Relaxed structures: AuIn3As2Te2

Hydrostatic pressure was applied to AuIn3As2Te2. The atoms and the lattice relaxed at each pressure.

AuIn3As2Te2 (P-4m2), relaxed in PBEsol+D4 (our DFT code):
{"group": "P-4m2", "cell": {"a": 4.376, "c": 12.444}, "sites": [["As", "2g", 0, 0.5, 0.3814], ["Au", "1a", 0, 0, 0], ["In", "1d", 0, 0, 0.5], ["In", "2f", 0.5, 0.5, 0.2639], ["Te", "2g", 0, 0.5, 0.8761]]}

AuIn3As2Te2 (P-4m2), relaxed in OFR2 (VASP):
{"group": "P-4m2", "cell": {"a": 4.398, "c": 12.55}, "sites": [["As", "2g", 0, 0.5, 0.3817], ["Au", "1a", 0, 0, 0], ["In", "1d", 0, 0, 0.5], ["In", "2f", 0.5, 0.5, 0.2642], ["Te", "2g", 0, 0.5, 0.8751]]}

AuIn3As2Te2 (P-4m2), relaxed in r2SCAN+D4+SOC (our DFT code):
{"group": "P-4m2", "cell": {"a": 4.406, "c": 12.567}, "sites": [["As", "2g", 0, 0.5, 0.3817], ["Au", "1a", 0, 0, 0], ["In", "1d", 0, 0, 0.5], ["In", "2f", 0.5, 0.5, 0.2643], ["Te", "2g", 0, 0.5, 0.8752]]}

AuIn3As2Te2 (P-4m2), relaxed in HSE06 (our DFT code):
{"group": "P-4m2", "cell": {"a": 4.417, "c": 12.655}, "sites": [["As", "2g", 0, 0.5, 0.3818], ["Au", "1a", 0, 0, 0], ["In", "1d", 0, 0, 0.5], ["In", "2f", 0.5, 0.5, 0.2643], ["Te", "2g", 0, 0.5, 0.8735]]}

AuIn3As2Te2 (P-4m2), relaxed in HISS (our DFT code):
{"group": "P-4m2", "cell": {"a": 4.385, "c": 12.571}, "sites": [["As", "2g", 0, 0.5, 0.3821], ["Au", "1a", 0, 0, 0], ["In", "1d", 0, 0, 0.5], ["In", "2f", 0.5, 0.5, 0.2647], ["Te", "2g", 0, 0.5, 0.8721]]}

AuIn3As2Te2 (P-4m2), at 2 GPa, relaxed in r2SCAN (our DFT code):
{"group": "P-4m2", "cell": {"a": 4.371, "c": 12.5}, "sites": [["As", "2g", 0, 0.5, 0.3821], ["Au", "1a", 0, 0, 0], ["In", "1d", 0, 0, 0.5], ["In", "2f", 0.5, 0.5, 0.2649], ["Te", "2g", 0, 0.5, 0.8741]]}

AuIn3As2Te2 (P-4m2), at 2 GPa, relaxed in PBEsol (GPAW):
{"group": "P-4m2", "cell": {"a": 4.348, "c": 12.375}, "sites": [["As", "2g", 0, 0.5, 0.3816], ["Au", "1a", 0, 0, 0], ["In", "1d", 0, 0, 0.5], ["In", "2f", 0.5, 0.5, 0.2641], ["Te", "2g", 0, 0.5, 0.8754]]}

AuIn3As2Te2 (P-4m2), at 2 GPa, relaxed in PBEsol+D4 (our DFT code):
{"group": "P-4m2", "cell": {"a": 4.328, "c": 12.314}, "sites": [["As", "2g", 0, 0.5, 0.3817], ["Au", "1a", 0, 0, 0], ["In", "1d", 0, 0, 0.5], ["In", "2f", 0.5, 0.5, 0.2643], ["Te", "2g", 0, 0.5, 0.8756]]}

AuIn3As2Te2 (P-4m2), at 2 GPa, relaxed in OFR2 (VASP):
{"group": "P-4m2", "cell": {"a": 4.344, "c": 12.413}, "sites": [["As", "2g", 0, 0.5, 0.3819], ["Au", "1a", 0, 0, 0], ["In", "1d", 0, 0, 0.5], ["In", "2f", 0.5, 0.5, 0.2647], ["Te", "2g", 0, 0.5, 0.8747]]}

AuIn3As2Te2 (P-4m2), at 2 GPa, relaxed in r2SCAN+D4+SOC (our DFT code):
{"group": "P-4m2", "cell": {"a": 4.356, "c": 12.431}, "sites": [["As", "2g", 0, 0.5, 0.3818], ["Au", "1a", 0, 0, 0], ["In", "1d", 0, 0, 0.5], ["In", "2f", 0.5, 0.5, 0.2645], ["Te", "2g", 0, 0.5, 0.875]]}

AuIn3As2Te2 (P-4m2), at 2 GPa, relaxed in HSE06 (our DFT code):
{"group": "P-4m2", "cell": {"a": 4.365, "c": 12.513}, "sites": [["As", "2g", 0, 0.5, 0.3819], ["Au", "1a", 0, 0, 0], ["In", "1d", 0, 0, 0.5], ["In", "2f", 0.5, 0.5, 0.2645], ["Te", "2g", 0, 0.5, 0.8735]]}

AuIn3As2Te2 (P-4m2), at 2 GPa, relaxed in HISS (our DFT code):
{"group": "P-4m2", "cell": {"a": 4.338, "c": 12.44}, "sites": [["As", "2g", 0, 0.5, 0.3822], ["Au", "1a", 0, 0, 0], ["In", "1d", 0, 0, 0.5], ["In", "2f", 0.5, 0.5, 0.2649], ["Te", "2g", 0, 0.5, 0.8722]]}

AuIn3As2Te2 (P-4m2), at 4 GPa, relaxed in r2SCAN (our DFT code):
{"group": "P-4m2", "cell": {"a": 4.327, "c": 12.381}, "sites": [["As", "2g", 0, 0.5, 0.3822], ["Au", "1a", 0, 0, 0], ["In", "1d", 0, 0, 0.5], ["In", "2f", 0.5, 0.5, 0.2652], ["Te", "2g", 0, 0.5, 0.8739]]}

AuIn3As2Te2 (P-4m2), at 4 GPa, relaxed in PBEsol (GPAW):
{"group": "P-4m2", "cell": {"a": 4.305, "c": 12.259}, "sites": [["As", "2g", 0, 0.5, 0.3818], ["Au", "1a", 0, 0, 0], ["In", "1d", 0, 0, 0.5], ["In", "2f", 0.5, 0.5, 0.2645], ["Te", "2g", 0, 0.5, 0.875]]}

AuIn3As2Te2 (P-4m2), at 4 GPa, relaxed in PBEsol+D4 (our DFT code):
{"group": "P-4m2", "cell": {"a": 4.286, "c": 12.203}, "sites": [["As", "2g", 0, 0.5, 0.3818], ["Au", "1a", 0, 0, 0], ["In", "1d", 0, 0, 0.5], ["In", "2f", 0.5, 0.5, 0.2647], ["Te", "2g", 0, 0.5, 0.8751]]}

AuIn3As2Te2 (P-4m2), at 4 GPa, relaxed in OFR2 (VASP):
{"group": "P-4m2", "cell": {"a": 4.3, "c": 12.305}, "sites": [["As", "2g", 0, 0.5, 0.382], ["Au", "1a", 0, 0, 0], ["In", "1d", 0, 0, 0.5], ["In", "2f", 0.5, 0.5, 0.2649], ["Te", "2g", 0, 0.5, 0.8744]]}

AuIn3As2Te2 (P-4m2), at 4 GPa, relaxed in r2SCAN+D4+SOC (our DFT code):
{"group": "P-4m2", "cell": {"a": 4.314, "c": 12.315}, "sites": [["As", "2g", 0, 0.5, 0.3819], ["Au", "1a", 0, 0, 0], ["In", "1d", 0, 0, 0.5], ["In", "2f", 0.5, 0.5, 0.2648], ["Te", "2g", 0, 0.5, 0.8747]]}

AuIn3As2Te2 (P-4m2), at 4 GPa, relaxed in HSE06 (our DFT code):
{"group": "P-4m2", "cell": {"a": 4.32, "c": 12.376}, "sites": [["As", "2g", 0, 0.5, 0.3821], ["Au", "1a", 0, 0, 0], ["In", "1d", 0, 0, 0.5], ["In", "2f", 0.5, 0.5, 0.2647], ["Te", "2g", 0, 0.5, 0.8731]]}

AuIn3As2Te2 (P-4m2), at 4 GPa, relaxed in HISS (our DFT code):
{"group": "P-4m2", "cell": {"a": 4.298, "c": 12.327}, "sites": [["As", "2g", 0, 0.5, 0.3822], ["Au", "1a", 0, 0, 0], ["In", "1d", 0, 0, 0.5], ["In", "2f", 0.5, 0.5, 0.265], ["Te", "2g", 0, 0.5, 0.8723]]}

AuIn3As2Te2 (P-4m2), at 6 GPa, relaxed in r2SCAN (our DFT code):
{"group": "P-4m2", "cell": {"a": 4.288, "c": 12.281}, "sites": [["As", "2g", 0, 0.5, 0.3823], ["Au", "1a", 0, 0, 0], ["In", "1d", 0, 0, 0.5], ["In", "2f", 0.5, 0.5, 0.2654], ["Te", "2g", 0, 0.5, 0.8737]]}

AuIn3As2Te2 (P-4m2), at 6 GPa, relaxed in PBEsol (GPAW):
{"group": "P-4m2", "cell": {"a": 4.267, "c": 12.159}, "sites": [["As", "2g", 0, 0.5, 0.3819], ["Au", "1a", 0, 0, 0], ["In", "1d", 0, 0, 0.5], ["In", "2f", 0.5, 0.5, 0.2648], ["Te", "2g", 0, 0.5, 0.8746]]}

AuIn3As2Te2 (P-4m2), at 6 GPa, relaxed in PBEsol+D4 (our DFT code):
{"group": "P-4m2", "cell": {"a": 4.249, "c": 12.106}, "sites": [["As", "2g", 0, 0.5, 0.382], ["Au", "1a", 0, 0, 0], ["In", "1d", 0, 0, 0.5], ["In", "2f", 0.5, 0.5, 0.2651], ["Te", "2g", 0, 0.5, 0.8748]]}

AuIn3As2Te2 (P-4m2), at 6 GPa, relaxed in OFR2 (VASP):
{"group": "P-4m2", "cell": {"a": 4.262, "c": 12.205}, "sites": [["As", "2g", 0, 0.5, 0.3821], ["Au", "1a", 0, 0, 0], ["In", "1d", 0, 0, 0.5], ["In", "2f", 0.5, 0.5, 0.2651], ["Te", "2g", 0, 0.5, 0.8742]]}

AuIn3As2Te2 (P-4m2), at 6 GPa, relaxed in r2SCAN+D4+SOC (our DFT code):
{"group": "P-4m2", "cell": {"a": 4.276, "c": 12.213}, "sites": [["As", "2g", 0, 0.5, 0.3821], ["Au", "1a", 0, 0, 0], ["In", "1d", 0, 0, 0.5], ["In", "2f", 0.5, 0.5, 0.2651], ["Te", "2g", 0, 0.5, 0.8745]]}

AuIn3As2Te2 (P-4m2), at 6 GPa, relaxed in HSE06 (our DFT code):
{"group": "P-4m2", "cell": {"a": 4.281, "c": 12.275}, "sites": [["As", "2g", 0, 0.5, 0.3822], ["Au", "1a", 0, 0, 0], ["In", "1d", 0, 0, 0.5], ["In", "2f", 0.5, 0.5, 0.2649], ["Te", "2g", 0, 0.5, 0.873]]}

AuIn3As2Te2 (P-4m2), at 6 GPa, relaxed in HISS (our DFT code):
{"group": "P-4m2", "cell": {"a": 4.261, "c": 12.234}, "sites": [["As", "2g", 0, 0.5, 0.3823], ["Au", "1a", 0, 0, 0], ["In", "1d", 0, 0, 0.5], ["In", "2f", 0.5, 0.5, 0.2652], ["Te", "2g", 0, 0.5, 0.8722]]}

AuIn3As2Te2 (P-4m2), at 8 GPa, relaxed in r2SCAN (our DFT code):
{"group": "P-4m2", "cell": {"a": 4.254, "c": 12.188}, "sites": [["As", "2g", 0, 0.5, 0.3824], ["Au", "1a", 0, 0, 0], ["In", "1d", 0, 0, 0.5], ["In", "2f", 0.5, 0.5, 0.2656], ["Te", "2g", 0, 0.5, 0.8735]]}

AuIn3As2Te2 (P-4m2), at 8 GPa, relaxed in PBEsol (GPAW):
{"group": "P-4m2", "cell": {"a": 4.233, "c": 12.068}, "sites": [["As", "2g", 0, 0.5, 0.3821], ["Au", "1a", 0, 0, 0], ["In", "1d", 0, 0, 0.5], ["In", "2f", 0.5, 0.5, 0.2651], ["Te", "2g", 0, 0.5, 0.8743]]}

AuIn3As2Te2 (P-4m2), at 8 GPa, relaxed in PBEsol+D4 (our DFT code):
{"group": "P-4m2", "cell": {"a": 4.216, "c": 12.02}, "sites": [["As", "2g", 0, 0.5, 0.3822], ["Au", "1a", 0, 0, 0], ["In", "1d", 0, 0, 0.5], ["In", "2f", 0.5, 0.5, 0.2654], ["Te", "2g", 0, 0.5, 0.8744]]}

AuIn3As2Te2 (P-4m2), at 8 GPa, relaxed in OFR2 (VASP):
{"group": "P-4m2", "cell": {"a": 4.229, "c": 12.116}, "sites": [["As", "2g", 0, 0.5, 0.3822], ["Au", "1a", 0, 0, 0], ["In", "1d", 0, 0, 0.5], ["In", "2f", 0.5, 0.5, 0.2653], ["Te", "2g", 0, 0.5, 0.874]]}

AuIn3As2Te2 (P-4m2), at 8 GPa, relaxed in r2SCAN+D4+SOC (our DFT code):
{"group": "P-4m2", "cell": {"a": 4.243, "c": 12.123}, "sites": [["As", "2g", 0, 0.5, 0.3822], ["Au", "1a", 0, 0, 0], ["In", "1d", 0, 0, 0.5], ["In", "2f", 0.5, 0.5, 0.2653], ["Te", "2g", 0, 0.5, 0.8742]]}

AuIn3As2Te2 (P-4m2), at 8 GPa, relaxed in HSE06 (our DFT code):
{"group": "P-4m2", "cell": {"a": 4.247, "c": 12.183}, "sites": [["As", "2g", 0, 0.5, 0.3823], ["Au", "1a", 0, 0, 0], ["In", "1d", 0, 0, 0.5], ["In", "2f", 0.5, 0.5, 0.2651], ["Te", "2g", 0, 0.5, 0.873]]}

AuIn3As2Te2 (P-4m2), at 8 GPa, relaxed in HISS (our DFT code):
{"group": "P-4m2", "cell": {"a": 4.23, "c": 12.154}, "sites": [["As", "2g", 0, 0.5, 0.3824], ["Au", "1a", 0, 0, 0], ["In", "1d", 0, 0, 0.5], ["In", "2f", 0.5, 0.5, 0.2654], ["Te", "2g", 0, 0.5, 0.8723]]}
